Relaxed surfaces of Cs2Nb3F9 (C2/m)

Miller indices refer to the conventional cell with roughly a = 9.4 Å, b = 15.8 Å, c = 8.8 Å, beta = 116.4°. A slab's termination, or an adsorbate's site, needn't be the most stable one. Unless it was free, the lattice is the bulk crystal's, which may come from another functional.

A (001) slab (12 Cs, 54 F and 18 Nb atoms), relaxed in r2SCAN+rVV10 with the first 28 atoms held:
84
Lattice="8.9225 0 0 -4.0782 7.936 0 0 0 35.9898" pbc="T T F"
F 2.136 0.56 15.59
F -0.478 2.156 15.59
F 4.31 7.061 15.632
F 6.037 0.73 15.691
F 2.104 3.447 15.676
Cs 4.934 3.454 15.723
F -2.11 5.703 15.691
Cs 0.817 5.967 15.723
Nb 1.219 1.998 16.819
Nb 7.728 0.679 16.894
Nb -2.928 7.184 16.894
F 3.012 2.097 17.945
F 0.488 3.638 17.945
F 6.787 2.213 17.995
F 5.165 5.624 18.045
F -1.134 7.049 17.995
F 2.641 7.165 18.045
Nb 2.004 0.647 19.096
Nb -0.341 2.078 19.096
Nb 4.434 7.264 19.171
F 3.695 0.596 20.299
Cs 4.836 3.295 20.266
F -1.159 3.559 20.299
Cs 0.72 5.807 20.266
F 3.549 5.815 20.314
F 7.596 0.766 20.4
F 1.344 2.201 20.357
F -2.791 7.106 20.4
F 4.172 3.891 8.193
F 1.554 5.49 8.193
F 3.978 1.048 8.324
Cs 6.841 1.383 8.322
F 1.467 2.403 8.258
F -0.886 4.017 8.324
Cs -1.897 6.717 8.322
F 4.14 6.782 8.254
Nb 3.247 5.319 9.418
Nb 3.172 2.562 9.475
Nb 0.829 3.992 9.475
F 5.046 5.408 10.534
F 2.504 6.96 10.534
F 2.336 1.003 10.628
F 4.974 2.439 10.575
F -0.176 2.536 10.628
F -0.105 5.539 10.575
Nb 4.026 3.96 11.687
Nb 1.682 5.39 11.687
Nb 1.612 2.64 11.756
F 0.726 1.189 12.902
Cs 6.819 1.184 12.866
F 5.714 3.907 12.898
Cs -2.063 6.606 12.866
F 0.863 6.869 12.898
F 3.304 2.487 12.993
F 0.702 4.075 12.993
F 3.361 5.506 12.958
F 2.292 3.755 23.032
F 4.952 5.186 22.997
F 2.35 6.775 22.997
F 0.083 0.136 23.088
Cs 2.913 0.141 23.124
F 4.79 2.393 23.092
Cs -1.206 2.655 23.124
F -0.061 5.354 23.092
Nb 4.042 6.621 24.234
Nb 3.971 3.871 24.303
Nb 1.628 5.302 24.303
F 7.395 0.323 25.361
F 5.758 3.723 25.415
F -3.093 6.725 25.361
F 0.679 6.823 25.415
F 3.149 2.302 25.456
F 0.608 3.853 25.456
Nb 4.825 5.269 26.515
Nb 2.481 6.7 26.515
Nb 2.407 3.943 26.572
F 5.754 0.278 27.666
F 1.514 2.48 27.736
Cs 7.55 2.545 27.668
F -2.383 5.245 27.666
F 4.187 6.859 27.731
Cs -1.187 7.879 27.668
F 4.099 3.772 27.796
F 1.481 5.37 27.796

A (110) slab (8 Cs, 36 F and 12 Nb atoms), relaxed in r2SCAN+rVV10 with the first 18 atoms held:
56
Lattice="8.3515 0 0 2.1555 8.6583 0 0 0 30.7941" pbc="T T F"
F 3.069 8.24 13.063
F 2.155 4.577 13.19
F 6.94 1.096 13.371
Cs 8.451 6.999 13.396
Nb 2.751 2.579 13.515
F 3.413 0.679 14.142
F 0.913 2.183 14.47
Cs 4.212 6.076 15.104
F 3.428 3.254 15.358
F 7.079 5.405 15.436
Cs 6.296 2.582 15.691
F 9.594 6.476 16.324
F 7.094 7.98 16.652
Nb 7.756 6.079 17.279
Cs 2.056 1.659 17.398
F 3.567 7.562 17.423
F 8.352 4.082 17.605
F 7.438 0.419 17.731
F 0.934 0.588 8.212
Cs 2.157 6.698 8.646
F 3.382 1.727 9.099
F 0.908 3.259 9.41
Nb 1.551 1.344 10.009
F 5.72 2.783 10.195
Cs 6.321 5.436 10.337
F 4.303 7.983 10.36
F 3.395 4.343 10.473
F 8.024 0.724 10.721
F 9.184 5.675 10.869
Nb 3.925 2.341 11.018
Nb 1.561 3.744 11.343
F 4.661 0.409 11.399
Nb 2.746 0.168 12.207
F 7.999 3.502 12.178
Nb 0.388 1.554 12.508
F 5.576 6.9 12.658
F 4.663 3.132 12.836
F 5.844 5.527 17.958
F 4.931 1.758 18.136
Nb 10.119 7.104 18.286
F 2.508 5.157 18.616
Nb 7.761 8.49 18.587
F 5.847 8.249 19.395
Nb 8.946 4.914 19.451
Nb 6.582 6.318 19.776
F 1.323 2.983 19.925
F 2.483 7.935 20.073
F 7.112 4.315 20.321
F 6.204 0.675 20.434
Cs 4.186 3.222 20.457
F 4.787 5.875 20.599
Nb 8.956 7.315 20.785
F 9.599 5.399 21.384
F 7.125 6.931 21.695
Cs 8.35 1.96 22.148
F 9.573 8.07 22.582

A (20-1) slab (12 Cs, 54 F and 18 Nb atoms), relaxed in r2SCAN+rVV10:
84
Lattice="10.6469 0 0 -0.2483 10.644 0 0 0 32.5993" pbc="T T F"
F 8.578 8.78 8.43
F 9.353 0.816 9.251
F 0.598 9.37 9.251
Nb 9.334 9.554 10.063
F 1.458 1.493 10.34
F 9.948 3.435 10.467
F 3.202 10.026 10.467
F 9.454 7.543 10.751
F 7.32 9.628 10.751
Nb 10.134 1.447 11.068
Nb 1.211 10.165 11.068
Cs 4.999 1.586 11.33
Cs 1.469 5.034 11.33
F 8.147 1.727 11.77
F 1.536 8.185 11.77
Cs 8.14 4.967 12.042
Cs 4.776 8.254 12.042
Nb 10.204 8.485 12.467
Nb 8.245 10.399 12.467
F 3.237 3.313 12.73
F 2.359 0.242 12.838
F 0.187 2.364 12.838
F 10.36 6.487 13.122
F 6.244 10.508 13.122
F 8.248 8.443 13.291
Nb 0.35 0.358 13.442
F 5.753 3.779 13.72
F 3.644 5.84 13.72
F 9.079 0.523 14.353
F 0.311 9.088 14.353
Nb 3.832 3.922 14.605
F 6.293 6.441 14.746
F 8.265 4.426 14.873
F 4.232 8.366 14.873
F 1.054 1.079 15.241
F 4.023 1.921 15.21
F 1.827 4.066 15.21
Nb 6.331 4.519 15.611
Nb 4.37 6.434 15.611
Cs 9.891 6.651 15.997
Cs 6.418 10.044 15.997
F 6.644 2.554 16.3
F 2.398 6.702 16.3
Cs 9.798 2.605 16.603
Cs 2.376 9.856 16.603
Nb 4.672 2.821 16.989
Nb 2.712 4.737 16.989
F 7.215 5.189 17.39
F 5.02 7.334 17.39
F 7.988 8.177 17.359
F 4.811 0.889 17.726
F 0.777 4.83 17.726
F 2.75 2.815 17.853
Nb 5.21 5.333 17.994
F 8.731 0.167 18.246
F -0.036 8.733 18.246
F 5.399 3.416 18.879
F 3.289 5.477 18.879
Nb 8.692 8.897 19.157
F 0.794 0.813 19.308
F 9.329 2.769 19.477
F 2.55 9.391 19.477
F 8.855 6.892 19.761
F 6.683 9.014 19.761
F 5.806 5.943 19.869
Nb 9.485 0.77 20.132
Nb 0.549 9.501 20.132
Cs 4.266 1.002 20.557
Cs 0.902 4.289 20.557
F 7.506 1.071 20.83
F 0.896 7.529 20.83
Cs 7.573 4.222 21.269
Cs 4.044 7.67 21.269
Nb 9.555 7.808 21.532
Nb 7.583 9.734 21.532
F 10.235 1.713 21.848
F 1.474 10.272 21.848
F 9.741 5.821 22.132
F 5.592 9.874 22.132
F 7.584 7.763 22.26
Nb 10.107 10.345 22.536
F 10.336 8.44 23.348
F 8.196 10.53 23.348
F 0.465 0.476 24.169

A (111) slab (12 Cs, 54 F and 18 Nb atoms), relaxed in r2SCAN+rVV10 with the first 48 atoms held:
84
Lattice="8.9225 0 0 2.0607 13.458 0 0 0 32.1404" pbc="T T F"
F 9.108 2.089 12.453
Nb 8.1 3.933 12.618
F 6.046 11.296 12.553
Cs 8.974 11.093 12.726
F 7.383 5.884 12.895
F 6.584 0.802 13.3
F 3.544 10.129 13.251
Nb 5.755 2.738 13.405
F 0.868 4.637 13.594
F 4.769 4.551 13.772
F 6.214 8.907 14.005
F 10.115 8.821 14.183
Nb 5.228 10.72 14.372
F 7.439 3.329 14.526
F 4.399 12.656 14.477
F 3.6 7.574 14.882
Cs 2.009 2.365 15.051
F 4.937 2.162 15.224
Nb 2.884 9.525 15.159
F 7.022 11.438 15.218
F 1.875 11.369 15.324
F 6.182 6.543 15.664
Cs 9.012 6.563 15.708
Nb 5.298 8.382 15.822
Nb 3.668 11.905 16.318
Cs 6.816 0.266 16.433
F 0.723 0.286 16.476
F 7.091 8.918 16.817
F 1.968 4.667 16.917
F 1.943 8.849 16.923
Nb 6.082 10.762 16.981
Cs 4.896 4.464 17.089
F 5.366 12.713 17.258
F 8.388 3.501 17.614
F 4.566 7.631 17.664
Nb 3.738 9.567 17.768
F 7.773 11.466 17.958
F 2.751 11.38 18.136
F 2.136 2.278 18.368
F 6.037 2.192 18.546
Nb 1.15 4.091 18.736
F 9.244 6.027 18.84
F 5.422 10.158 18.889
F 8.444 0.945 19.245
Cs 8.914 9.194 19.415
Nb 7.728 2.896 19.523
F 2.919 8.991 19.587
F 6.719 4.74 19.687
F 8.162 4.47 8.251
Cs 1.971 3.983 8.415
F 5.554 3.307 8.903
F 8.276 2.068 9.664
F 3.195 1.975 9.851
Nb 7.255 3.891 9.988
F 6.435 5.795 10.122
F 5.64 0.72 10.549
Nb 4.917 2.679 10.796
F 3.89 4.527 10.942
F 9.069 4.6 10.858
F 10.301 13.149 11.288
Cs 4.265 13.21 11.351
Nb 7.328 1.557 11.464
Nb 5.695 5.082 11.939
F 4.798 6.889 12.106
Cs 2.076 6.816 12.188
F 3.967 1.993 12.564
F 2.938 4.836 19.576
Cs 4.829 0.013 19.952
F 4.168 13.399 20.035
Nb 1.21 1.747 20.201
Nb 8.499 5.272 20.676
Cs 4.7 7.077 20.789
F 7.587 7.138 20.852
F 3.015 2.302 21.199
F 6.758 2.229 21.282
Nb 1.988 4.15 21.345
F 1.265 6.11 21.592
F 0.47 1.034 22.018
Nb 8.573 2.939 22.152
F 3.71 4.854 22.289
F 7.552 4.762 22.477
F 1.351 3.522 23.238
Cs 4.934 2.846 23.725
F 7.666 2.359 23.889

A (42-1) slab (20 Cs, 90 F and 30 Nb atoms), relaxed in r2SCAN+rVV10 with the first 68 atoms held:
140
Lattice="10.6469 0 0 -1.1747 22.5746 0 0 0 30.7711" pbc="T T F"
Nb 6.329 7.618 12.614
F 9.07 17.286 12.565
Cs 0.637 19.231 12.873
F 9.097 3.431 13.015
F 5.038 10.926 13.059
F 8.534 0.554 13.179
F 0.508 15.465 13.232
F 4.004 5.093 13.352
F -0.054 12.588 13.396
Cs 7.23 19.363 13.538
F 1.034 4.288 13.63
Nb 2.714 8.401 13.797
F 9.445 21.308 13.846
F 0.565 1.546 13.861
F 7.229 8.973 13.936
Nb 9.224 15.801 14.008
F 6.649 6.113 14.057
Nb 8.678 13.098 14.15
F 2.49 13.66 14.193
Cs 9.816 6.295 14.337
Cs 4.087 16.157 14.254
F 0.765 8.791 14.398
Nb 5.224 9.353 14.442
F 7.253 16.339 14.534
Nb 4.678 6.65 14.583
F 4.458 1.143 14.745
F 6.674 13.478 14.655
F 2.69 20.906 14.73
Nb 0.542 14.05 14.794
F 2.221 18.163 14.961
Cs 6.672 3.088 15.053
F 3.31 9.863 15.195
F -0.749 17.358 15.239
F 2.748 6.987 15.359
F 5.368 21.897 15.412
F 8.865 11.525 15.532
F 4.806 19.02 15.576
Cs 2.619 3.22 15.718
F 5.895 10.72 15.81
F 4.833 5.166 16.026
F 5.425 7.978 16.041
Nb 7.574 14.834 15.977
F 1.442 15.406 16.116
F 0.863 12.545 16.237
Nb 3.438 22.233 16.188
Nb 2.892 19.53 16.33
Cs 10.122 0.014 16.434
F 7.351 20.093 16.373
Cs 4.029 12.727 16.517
F 5.625 15.223 16.578
Nb -0.562 15.786 16.622
F 2.641 0.196 16.714
Nb 9.539 13.083 16.763
F 0.887 19.91 16.835
F 8.725 4.763 16.91
F 9.318 7.576 16.925
Nb 5.402 20.482 16.974
F 8.256 2.021 17.141
Cs 0.885 9.521 17.233
F 5.286 1.216 17.419
F 8.17 16.295 17.375
F 7.608 13.419 17.539
F 0.756 5.755 17.592
F 3.078 17.958 17.712
F 0.194 2.878 17.756
Cs 7.479 9.653 17.898
F 9.693 11.598 18.206
Nb 1.787 21.266 18.157
F 9.389 1.519 8.232
F 9.913 4.34 8.192
F 7.66 21.309 8.652
F 1.463 2.559 8.916
F -0.322 22.218 9.122
Cs 8.391 6.29 9.314
Nb 10.161 2.88 9.606
Nb 9.587 0.16 9.789
Cs 4.868 3.25 9.813
F 3.469 0.76 9.945
F 8.162 3.445 10.136
F 7.577 0.513 10.4
Nb 1.472 1.133 10.433
F 3.606 8.048 10.409
F 4.097 10.853 10.424
F 3.175 5.296 10.631
F 0.112 4.475 10.861
F 6.312 9.034 11.073
F 5.743 6.157 11.218
F 8.52 21.202 11.279
Cs 2.472 12.766 11.456
Nb 8.507 1.961 11.602
F 2.376 2.516 11.756
Nb 4.374 9.372 11.811
F 0.627 22.207 11.915
Nb 3.808 6.662 11.956
F 8.312 7.277 11.979
F 6.515 2.381 12.166
Nb 0.363 2.913 12.237
Cs 9.791 9.732 12.203
Cs 3.827 22.537 12.18
Nb 10.465 0.229 12.402
F 2.377 9.926 12.365
F 1.808 7.058 12.479
F 8.462 14.478 12.597
F 8.022 11.725 12.827
F 0.094 17.158 17.944
F -0.346 14.405 18.174
F 6.308 21.826 18.292
Nb 9.473 6.08 18.369
F 5.739 18.958 18.406
Nb 8.927 3.396 18.534
F 2.775 3.927 18.605
Cs 4.289 6.346 18.591
Cs 8.972 19.152 18.568
F -0.196 21.607 18.792
Nb 4.307 22.222 18.815
F 7.489 6.677 18.857
F 6.915 3.792 19.015
Nb 3.741 19.512 18.96
Nb 0.783 4.348 19.169
Cs 5.644 16.118 19.315
F 10.243 7.681 19.492
F 3.547 0.152 19.553
F 1.804 19.85 19.698
F 9.179 1.834 19.91
F 6.115 1.012 20.14
Nb 7.818 5.176 20.338
F 4.019 18.03 20.347
F 1.714 5.796 20.371
F 4.51 20.836 20.362
F 1.129 2.864 20.635
F 5.821 5.549 20.826
Cs 4.422 3.059 20.958
Nb -0.297 6.148 20.982
Nb 9.777 3.429 21.165
Cs 0.899 0.018 21.457
F 8.438 6.665 21.649
F 7.828 3.75 21.855
F 0.456 7.574 22.119
F -0.098 4.79 22.539
F 10.024 1.969 22.58
